Relaxed surfaces of LiBa4Ir3N6 (Im-3m)

Miller indices refer to the conventional cell with roughly a = 8.1 Å. A slab's termination, or an adsorbate's site, needn't be the most stable one. Unless it was free, the lattice is the bulk crystal's, which may come from another functional.

A (211) slab (16 Ba, 12 Ir, 4 Li and 24 N atoms), relaxed in r2SCAN:
56
Lattice="7.1578 0 0 0 11.6887 0 0 0 30.7461" pbc="T T F"
N 5.945 9.549 8.446
Ba 1.377 9.034 8.549
Ir 4.708 8.356 8.809
N 1.392 11.582 9.099
N 3.51 7.171 9.41
Ba 6.042 11.625 10.139
Ir 2.526 0.073 10.419
Ba 5.958 5.937 10.446
Li 2.359 6.012 10.673
N 1.07 4.258 11.24
N 0.985 7.477 11.242
N 3.56 0.053 11.878
Ir 7.096 3.051 11.879
Ir 0.065 8.81 11.982
Ba 3.628 8.876 11.989
Ba 3.483 2.9 12.059
N 3.761 5.772 12.212
N 6.218 1.732 12.677
N 6.183 10.013 12.757
Ba 1.189 0.047 13.633
Li 4.796 0.01 13.642
Ba 1.158 5.894 13.744
Ir 4.732 5.92 13.696
N 3.454 1.74 14.656
N 3.418 10.073 14.683
N 5.766 5.879 15.129
Ir 2.374 2.97 15.347
Ba 5.97 2.975 15.324
Ir 2.398 8.815 15.399
Ba 5.96 8.819 15.422
N 6.164 0.034 15.617
N 1.354 4.228 16.064
N 1.318 7.584 16.09
Ba 3.614 0.049 17.002
Ir 0.04 0.076 17.051
Ba 3.583 5.891 17.114
Li 7.134 5.854 17.104
N 5.747 4.168 17.989
N 5.712 7.576 18.069
N 1.011 11.617 18.534
Ba 1.289 8.745 18.687
Ba 1.144 3.032 18.757
Ir 4.706 2.966 18.764
N 1.212 5.897 18.868
Ir 4.834 8.895 18.867
N 3.787 1.633 19.504
N 3.702 10.102 19.506
Li 2.413 0.168 20.073
Ba 5.971 0.093 20.3
Ir 2.246 5.917 20.327
Ba 5.887 5.781 20.607
N 1.262 1.327 21.336
N 3.38 5.738 21.647
Ir 0.064 2.511 21.938
Ba 3.395 3.189 22.197
N 5.985 3.705 22.3

A (110) slab (8 Ba, 6 Ir, 2 Li and 12 N atoms), relaxed in r2SCAN with the first 12 atoms held:
28
Lattice="7.1578 0 0 -2.3859 6.7485 0 0 0 25.8215" pbc="T T F"
Ir 0 0 12.077
Ba 3.579 0 12.077
N 1.025 1.449 12.077
Ba -1.193 3.374 12.077
Li 2.386 3.374 12.077
N 3.747 5.299 12.077
N 3.747 2.412 13.744
N 1.025 4.337 13.744
Ba 1.193 1.687 14.999
Ir 4.772 1.687 14.999
Ir 0 5.061 14.999
Ba 3.579 5.061 14.999
N 5.822 0.945 8.323
N -1.05 5.804 8.323
Ba 1.161 1.642 9.001
Ba 3.611 5.107 9.001
Ir 4.662 1.765 9.331
Ir 0.11 4.983 9.331
N 3.688 2.454 10.66
N 1.084 4.295 10.66
N 5.751 0.995 16.369
N -0.979 5.754 16.369
Li 0 0 17.514
Ba 3.579 0 17.724
Ba -1.193 3.374 17.724
N 1.356 1.917 17.968
Ir 2.386 3.374 18.037
N 3.416 4.831 17.968

A (100) slab (12 Ba, 9 Ir, 3 Li and 18 N atoms), relaxed in r2SCAN:
42
Lattice="8.2651 0 0 0 8.2651 0 0 0 28.1977" pbc="T T F"
N 0 0 8.275
Ba 6.375 1.89 8.262
Ba 1.89 6.375 8.262
Ir 4.133 0 9.87
Ir 0 4.133 9.87
Ir 0 0 10.048
N 4.234 1.767 9.993
N 6.498 4.031 9.993
N 1.767 4.234 9.993
N 4.031 6.498 9.993
Li 4.133 4.133 10.273
N 0 0 11.822
Ba 2.055 2.055 11.859
Ba 6.21 6.21 11.859
Ba 6.197 2.068 12.161
Ba 2.068 6.197 12.161
N 4.133 4.133 12.327
Li 0 0 14.099
N 2.359 0 14.099
Ir 4.133 0 14.099
N 5.906 0 14.099
N 0 2.359 14.099
Ir 0 4.133 14.099
Ir 4.133 4.133 14.099
N 0 5.906 14.099
N 4.133 4.133 15.871
Ba 2.068 2.068 16.037
Ba 6.197 6.197 16.037
Ba 6.21 2.055 16.339
Ba 2.055 6.21 16.339
N 0 0 16.376
Li 4.133 4.133 17.925
Ir 0 0 18.149
N 4.031 1.767 18.204
N 1.767 4.031 18.204
N 6.498 4.234 18.204
N 4.234 6.498 18.204
Ir 4.133 0 18.327
Ir 0 4.133 18.327
N 0 0 19.923
Ba 1.89 1.89 19.935
Ba 6.375 6.375 19.935

A (321) slab (20 Ba, 15 Ir, 5 Li and 30 N atoms), relaxed in r2SCAN with the first 28 atoms held:
70
Lattice="7.1578 0 0 -2.3859 17.8547 0 0 0 28.112" pbc="T T F"
N 6.133 0.544 12.006
N 3.747 4.738 12.318
Ir 0 7.652 12.636
Ba 3.579 7.652 12.636
Ba -1.193 16.579 12.636
Li 2.386 16.579 12.636
N 3.411 10.567 12.955
N 1.025 14.76 13.267
N -1.025 8.748 13.585
Ba 1.193 4.464 13.741
Ir 4.772 4.464 13.741
Ir 0 13.391 13.741
Ba 3.579 13.391 13.741
N 3.411 0.18 13.897
N -1.025 12.022 14.215
N 3.747 16.216 14.527
Ir 2.386 1.275 14.845
Ba 5.965 1.275 14.845
Ba 1.193 10.203 14.845
Li 4.772 10.203 14.845
N 5.797 4.19 15.164
N 3.411 8.384 15.476
N 1.361 2.371 15.794
Ir 2.386 7.014 15.95
Ba 5.965 7.014 15.95
Ba 1.193 15.942 15.95
Ir 4.772 15.942 15.95
N 3.411 11.658 16.106
N -1.046 17.311 8.118
Ba 3.914 11.299 8.409
N -1.192 9.543 8.895
Li -0.032 11.212 8.929
Ir 4.849 8.178 9.232
Ir 0.203 17.132 9.309
Ba 3.823 17.217 9.347
Ba 1.256 8.215 9.494
N -1.198 12.703 9.486
N 3.749 6.881 9.704
N 1.683 10.955 9.852
Ir 4.798 13.856 10.216
Ba 5.897 5.074 10.649
Ba 1.156 14.145 10.583
N 1.24 16.881 10.769
Li 2.268 5.076 10.898
N 0.952 3.333 11.039
N 3.893 14.995 11.197
Ir -0.136 1.962 11.412
Ir 2.482 10.763 11.47
N 0.944 6.545 11.559
Ba 3.433 1.715 11.658
Ba -1.163 10.853 11.797
N 1.47 5.553 16.358
N -1.072 9.819 16.441
Li -0.156 3.831 16.887
Ir 2.257 12.729 16.944
Ba 3.658 3.796 17.14
Ba -1.335 12.854 17.299
N 5.947 2.099 17.531
N -1.767 15.612 17.544
N 1.06 13.829 17.569
Ir 4.714 0.889 17.983
Ir -0.189 9.663 17.978
N 6.004 5.305 18.146
N 0.992 17.616 18.06
Ba 3.49 9.512 18.288
Ba 0.869 0.25 18.388
Ir 4.707 6.188 19.01
N 0.96 9.304 19.246
Ba 0.949 6.719 19.424
N 3.513 7.233 19.751

A (110) slab (32 Ba, 24 Ir, 8 Li and 48 N atoms), relaxed in r2SCAN with the first 48 atoms held:
112
Lattice="11.6887 0 0 0 16.5303 0 0 0 25.8215" pbc="T T F"
Ir 0 0 12.077
Li 5.844 0 12.077
N 0 1.775 12.077
Ba 2.922 2.066 12.077
Ba 8.767 2.066 12.077
N 5.844 2.358 12.077
Li 0 4.133 12.077
Ir 5.844 4.133 12.077
N 5.844 5.907 12.077
Ba 2.922 6.199 12.077
Ba 8.767 6.199 12.077
N 0 6.49 12.077
Ir 0 8.265 12.077
Li 5.844 8.265 12.077
N 0 10.04 12.077
Ba 2.922 10.331 12.077
Ba 8.767 10.331 12.077
N 5.844 10.623 12.077
Li 0 12.398 12.077
Ir 5.844 12.398 12.077
N 5.844 14.173 12.077
Ba 2.922 14.464 12.077
Ba 8.767 14.464 12.077
N 0 14.755 12.077
N 4.177 0 13.744
N 7.511 0 13.744
N 1.667 4.133 13.744
N 10.022 4.133 13.744
N 4.177 8.265 13.744
N 7.511 8.265 13.744
N 1.667 12.398 13.744
N 10.022 12.398 13.744
Ir 2.922 0 14.999
Ir 8.767 0 14.999
Ba 0 2.066 14.999
Ba 5.844 2.066 14.999
Ir 2.922 4.133 14.999
Ir 8.767 4.133 14.999
Ba 0 6.199 14.999
Ba 5.844 6.199 14.999
Ir 2.922 8.265 14.999
Ir 8.767 8.265 14.999
Ba 0 10.331 14.999
Ba 5.844 10.331 14.999
Ir 2.922 12.398 14.999
Ir 8.767 12.398 14.999
Ba 0 14.464 14.999
Ba 5.844 14.464 14.999
N 4.18 4.237 8.123
N 1.665 8.159 8.121
N 1.674 0.011 8.266
N 7.511 3.989 8.275
N 10.021 8.409 8.27
N 4.169 12.386 8.263
N 10.09 0.051 8.386
N 7.442 12.347 8.388
Ba 0.046 1.989 9.011
Ba 5.86 2.057 9.036
Ir 2.923 4.938 9.044
Ba 6.19 6.129 8.981
Ba 11.342 6.267 8.98
Ir 2.921 7.461 9.045
Ba 11.674 10.34 9.034
Ba 5.796 10.409 9.011
Ba 5.844 14.377 9.003
Ba 11.687 14.551 9.004
Ir 8.627 0.012 9.343
Ir 3.063 0.072 9.32
Ir 8.905 4.037 9.33
Ir 8.629 8.361 9.327
Ir 2.781 12.326 9.318
Ir 8.906 12.384 9.342
N 1.801 4.256 10.225
N 4.044 8.141 10.226
N 7.397 0.009 10.631
N 10.173 4.122 10.587
N 7.362 8.277 10.585
N 10.135 12.388 10.63
N 4.241 0.01 10.659
N 1.603 12.388 10.657
N 4.156 4.145 16.337
N 1.689 8.269 16.337
N 1.721 0.006 16.367
N 9.975 0.009 16.36
N 7.554 4.142 16.355
N 9.979 8.273 16.355
N 4.123 12.407 16.367
N 7.557 12.404 16.36
Li 5.847 4.078 17.505
Li 11.686 8.198 17.505
Li 5.842 12.331 17.513
Li 0.002 16.473 17.513
Ba 2.904 2.088 17.714
Ba 8.788 2.083 17.719
Ba 2.944 6.215 17.707
Ba 8.744 6.216 17.717
Ba 2.895 10.343 17.714
Ba 8.791 10.348 17.719
Ba 2.945 14.481 17.728
Ba 8.743 14.481 17.719
N 0.002 2.406 17.94
N 5.845 6.541 17.94
N 0 10.676 17.941
N 5.845 14.81 17.943
Ir 5.845 0.063 18.022
N 5.844 1.851 17.96
Ir 0.002 4.191 18.017
N 0 5.978 17.957
Ir 5.843 8.325 18.018
N 5.842 10.112 17.958
Ir -0.001 12.46 18.023
N -0.001 14.247 17.963
